Relaxed crystal structures

Y2MoN4 (I4/mmm), relaxed in r2SCAN:
{"group": "I4/mmm", "cell": {"a": 3.879, "c": 12.074}, "sites": [["Y", "4e", 0, 0, 0.3547], ["Mo", "2a", 0, 0, 0], ["N", "4c", 0, 0.5, 0], ["N", "4e", 0, 0, 0.1702]]}

Y2MoN4 (P21/c), relaxed in r2SCAN:
{"group": "P2_1/n", "cell": {"a": 5.824, "b": 7.06, "c": 9.616, "beta": 97.56}, "sites": [["Y", "4e", 0.2858, 0.3453, 0.5618], ["Y", "4e", 0.2913, 1.0018, 0.296], ["Mo", "4e", 0.2216, 0.7807, 0.5829], ["N", "4e", 0.294, 0.0236, 0.5471], ["N", "4e", 0.0062, 0.7625, 0.7116], ["N", "4e", 0.502, 0.6516, 0.6335], ["N", "4e", 0.1129, 0.66, 0.4164]]}

Y2MoN4 (Fd-3m), relaxed in r2SCAN:
{"group": "Fd-3m", "origin": 2, "cell": {"a": 9.252}, "sites": [["Y", "16d", 0.5, 0.5, 0.5], ["Mo", "8a", 0.125, 0.125, 0.125], ["N", "32e", 0.2431, 0.2431, 0.2431]]}

Y2MoN4 (Fddd), relaxed in r2SCAN:
{"group": "Fddd", "origin": 2, "cell": {"a": 6.493, "b": 12.371, "c": 10.322}, "sites": [["Y", "16g", 0.125, 0.125, 0.4324], ["Mo", "8a", 0.125, 0.125, 0.125], ["N", "32h", -0.0365, 0.0497, 0.2424]]}

Y2MoN4 (P212121), relaxed in r2SCAN:
{"group": "P2_12_12_1", "cell": {"a": 5.688, "b": 5.625, "c": 11.807}, "sites": [["Y", "4a", 0.0084, 0.0579, 0.347], ["Y", "4a", -0.0264, -0.0393, 0.649], ["Mo", "4a", 0.0486, 0.0131, 0.0041], ["N", "4a", 0.1931, 0.2977, 0.0295], ["N", "4a", 0.7864, 0.6989, 0.9731], ["N", "4a", -0.0863, -0.032, 0.1668], ["N", "4a", 0.0715, 0.0258, 0.8353]]}

Y2MoN4 (P21), relaxed in r2SCAN:
{"group": "P2_1", "cell": {"a": 5.728, "b": 5.92, "c": 6.613, "beta": 108.36}, "sites": [["Y", "2a", 0.1872, 0.1625, 0.5233], ["Y", "2a", 0.7161, 0.77, 0.9357], ["Mo", "2a", 0.2628, 0.7217, 0.2974], ["N", "2a", 0.0571, -0.0284, 0.2044], ["N", "2a", 0.052, 0.482, 0.2902], ["N", "2a", 0.4798, 0.6638, 0.1434], ["N", "2a", 0.4473, 0.7841, 0.569]]}

Y2MoN4 (Pnma), relaxed in r2SCAN:
{"group": "Pbnm", "cell": {"a": 6.034, "b": 9.668, "c": 7.105}, "sites": [["Y", "4a", 0, 0, 0], ["Y", "4c", 0.0454, 0.6722, 0.25], ["Mo", "4c", 0.0104, 0.3506, 0.25], ["N", "8d", 0.046, 0.2402, 0.0426], ["N", "4c", 0.2551, 0.4712, 0.25], ["N", "4c", 0.781, 0.4826, 0.25]]}

Y2MoN4 (Imma), relaxed in r2SCAN:
{"group": "Imma", "cell": {"a": 6.466, "b": 13.25, "c": 9.431}, "sites": [["Y", "4a", 0, 0, 0], ["Y", "4e", 0, 0.25, 0.9581], ["Y", "8g", 0.25, 0.1267, 0.25], ["Mo", "8h", 0, 0.1204, 0.6154], ["N", "4e", 0, 0.25, 0.2072], ["N", "4e", 0, 0.25, 0.7083], ["N", "8h", 0, 0.9876, 0.2572], ["N", "16j", 0.2632, 0.1215, 0.9957]]}
